Relaxed crystal structures

Mg4Pt2AlSi (P-6m2), relaxed in r2SCAN:
{"group": "P-6m2", "cell": {"a": 4.312, "c": 8.58}, "sites": [["Mg", "2g", 0, 0, 0.3307], ["Mg", "2h", "1/3", "2/3", 0.1638], ["Pt", "1a", 0, 0, 0], ["Pt", "1d", "1/3", "2/3", 0.5], ["Al", "1e", "2/3", "1/3", 0], ["Si", "1f", "2/3", "1/3", 0.5]]}

Mg2AgAl (Cmcm), relaxed in r2SCAN:
{"group": "Cmcm", "cell": {"a": 8.425, "b": 6.904, "c": 5.199}, "sites": [["Mg", "8g", 0.1872, 0.3416, 0.25], ["Ag", "4c", 0, 0.6692, 0.25], ["Al", "4a", 0, 0, 0]]}

Mg4Ag3Al (Im-3m), relaxed in r2SCAN:
{"group": "Im-3m", "cell": {"a": 6.633}, "sites": [["Mg", "8c", 0.25, 0.25, 0.25], ["Ag", "6b", 0, 0.5, 0.5], ["Al", "2a", 0, 0, 0]]}

Sm4Mg3Al (R-3m), relaxed in r2SCAN:
{"group": "R-3m", "cell": {"a": 5.369, "c": 26.406}, "sites": [["Sm", "6c", 0, 0, 0.1288], ["Sm", "6c", 0, 0, 0.3789], ["Mg", "3a", 0, 0, 0], ["Mg", "6c", 0, 0, 0.2532], ["Al", "3b", 0, 0, 0.5]]}
